Relaxed point defects in MgZrO3 (R-3)

Each is one defect in a periodic cell, named by the atoms that it adds and removes. Nearby atoms may have rearranged, and its site needn't be the most stable one. Unless it was free, the lattice is the bulk crystal's, which may come from another functional.

Mg in place of one O atom (Mg17O47Zr16, charge -1, atomic moments summing to 1.9 μB), loosely relaxed in r2SCAN:
80
Lattice="-5.3355 -9.2413 0 -10.6709 0 0 -5.3355 -3.0804 -9.4149" pbc="T T T"
Mg -8.028 -4.579 -9.18
Mg -10.684 -9.256 -9.106
Mg -15.981 -9.23 -9.089
O -9.605 -10.804 -8.216
O -14.929 -10.729 -8.181
O -17.835 -9.491 -8.179
O -12.506 -9.409 -8.172
O -15.16 -7.497 -8.215
O -9.98 -7.484 -8.23
O -6.858 -6.08 -8.218
O -12.4 -6.026 -8.203
O -15.036 -4.734 -8.215
O -9.93 -4.735 -8.233
O -12.604 -3.091 -8.193
O -7.273 -2.914 -8.176
Zr -7.997 -7.73 -7.598
Zr -5.378 -3.077 -7.499
Zr -13.298 -7.744 -7.434
Zr -10.671 -2.99 -7.443
Mg -13.346 -4.611 -7.045
Zr -16.044 -6.208 -6.692
Zr -10.592 -6.135 -6.701
Zr -18.756 -10.74 -6.558
Zr -13.326 -10.794 -6.544
O -8.895 -8.998 -5.968
O -17.086 -7.727 -5.957
O -8.757 -6.284 -5.958
O -16.798 -10.979 -5.914
O -11.356 -10.961 -5.922
O -14.158 -8.977 -5.925
O -11.751 -7.619 -5.907
O -14.103 -6.152 -5.913
O -11.631 -4.504 -5.91
O -6.066 -4.464 -5.916
O -9.142 -3.157 -5.923
Mg -16.036 -9.246 -5.033
Mg -10.691 -9.196 -5.006
Mg -7.977 -4.635 -5.026
Mg -8.02 -7.684 -4.475
Mg -13.304 -4.611 -4.53
Mg -13.353 -7.642 -4.409
Mg -10.687 -3.103 -4.416
Mg -5.336 -3.085 -4.419
O -6.961 -9.232 -3.554
O -12.246 -9.147 -3.571
O -15.252 -7.795 -3.576
O -9.625 -4.689 -3.565
O -7.2 -3.3 -3.59
O -9.952 -1.356 -3.592
O -9.879 -7.814 -3.518
O -7.168 -6.003 -3.541
O -4.601 -1.354 -3.537
O -12.585 -6.051 -3.351
O -4.277 -4.555 -3.365
O -12.401 -3.324 -3.281
Zr -8.008 -1.514 -3.018
Zr -2.69 -1.587 -2.843
Zr -10.696 -6.163 -2.658
Zr -5.322 -6.144 -2.673
Zr -16.038 -9.243 -2.04
Zr -10.662 -9.248 -2.012
Zr -8.015 -4.606 -2.043
Zr -13.336 -4.598 -1.649
O -14.142 -9.358 -1.324
O -8.856 -2.911 -1.34
O -6.416 -1.569 -1.325
O -8.81 -9.371 -1.224
O -6.141 -7.56 -1.182
O -9.041 -6.139 -1.18
O -3.517 -2.828 -1.175
O -11.726 -1.491 -1.171
O -11.442 -7.585 -1.124
O -14.465 -6.209 -1.118
O -11.388 -4.809 -1.086
O -6.202 -4.772 -1.147
Mg -8.006 -7.697 -0.258
Mg -10.643 -3.057 -0.312
Mg -5.377 -3.039 -0.31
Mg -13.35 -7.733 -0.232
Mg -8.019 -1.532 -0.124
